Relaxed point defects in Ca5Al6O14 (Cmc21)

Each is one defect in a periodic cell, named by the atoms that it adds and removes. Nearby atoms may have rearranged, and its site needn't be the most stable one. Unless it was free, the lattice is the bulk crystal's, which may come from another functional.

One O vacancy (Al24Ca20O55), loosely relaxed in r2SCAN:
99
Lattice="0 -10.9775 0 11.2647 0 0 5.6324 -5.4888 10.2839" pbc="T T T"
Ca 1.612 -7.473 0.396
Ca 9.673 -7.48 0.41
Ca 4.034 -1.987 0.423
Ca 7.222 -1.991 0.428
O 5.628 -11.052 1.115
O 11.276 -5.575 1.103
O 11.265 -8.786 1.31
O 5.626 -3.311 1.363
O 8.719 -11.26 1.596
O 2.533 -11.235 1.588
O 8.174 -5.765 1.588
O 3.107 -5.74 1.6
O 3.221 -8.504 1.677
O 8.081 -8.528 1.703
O 8.835 -3.05 1.693
O 2.427 -3.015 1.705
O 11.254 -1.424 1.743
O 5.647 -6.891 1.781
Al 4.026 -7.084 2.375
Al 7.263 -7.099 2.379
Al 1.6 -1.579 2.371
Al 9.646 -1.616 2.365
Al 8.549 -9.902 2.72
Al 2.647 -9.845 2.727
Al 2.888 -4.389 2.721
Al 8.383 -4.421 2.72
Al 11.283 -5.502 2.843
Al 5.607 -10.934 2.855
Al 11.395 -8.829 3.053
Al 5.628 -3.268 3.099
O 5.608 -12.556 3.606
O 7.074 -10.265 3.642
O 4.149 -10.246 3.638
O 11.337 -7.126 3.598
O 9.834 -4.834 3.64
O 12.696 -4.77 3.641
O 9.933 -9.578 3.758
O 4.201 -4.013 3.813
O 7.059 -4.025 3.798
O 9.455 -12.64 4.106
O 12.999 -12.564 4.118
O 3.86 -7.105 4.117
O 7.452 -7.129 4.117
Ca 7.395 -12.163 5.032
Ca 3.81 -12.122 5.029
Ca 9.533 -6.718 5.03
Ca 13.086 -6.599 5.063
Ca 5.659 -5.744 5.126
Ca 11.129 -11.295 5.17
Ca 4.062 -8.971 5.57
Ca 7.224 -8.989 5.569
Ca 9.641 -3.546 5.564
Ca 12.837 -3.476 5.557
O 5.636 -10.882 6.241
O 11.26 -5.41 6.256
O 11.221 -13.181 6.508
O 5.647 -7.65 6.5
O 8.761 -10.722 6.714
O 13.817 -10.692 6.734
O 8.165 -5.223 6.731
O 14.343 -5.209 6.736
O 8.051 -13.435 6.829
O 14.459 -13.423 6.823
O 8.838 -7.953 6.833
O 13.698 -7.935 6.832
O 11.271 -9.565 6.898
O 5.626 -4.081 6.911
Al 7.243 -14.866 7.518
Al 15.272 -14.855 7.51
Al 9.658 -9.377 7.519
Al 12.884 -9.367 7.515
Al 8.52 -12.064 7.85
Al 14.011 -12.052 7.855
Al 8.382 -6.575 7.854
Al 14.148 -6.563 7.865
Al 5.631 -10.984 7.983
Al 11.263 -5.501 7.999
Al 11.252 -13.194 8.246
Al 5.636 -7.689 8.237
O 5.628 -9.375 8.744
O 11.26 -14.872 8.768
O 7.071 -11.665 8.767
O 15.466 -11.679 8.776
O 9.832 -6.201 8.781
O 12.696 -6.195 8.791
O 9.834 -12.423 8.943
O 12.679 -12.421 8.923
O 7.063 -6.944 8.941
O 15.477 -6.931 8.935
O 15.092 -14.83 9.245
O 7.425 -14.838 9.251
O 9.476 -9.348 9.254
O 13.052 -9.341 9.253
Ca 9.47 -15.321 10.213
Ca 13.048 -15.305 10.201
Ca 7.415 -9.797 10.19
Ca 15.11 -9.813 10.184
Ca 5.634 -16.201 10.259
Ca 11.262 -10.716 10.277
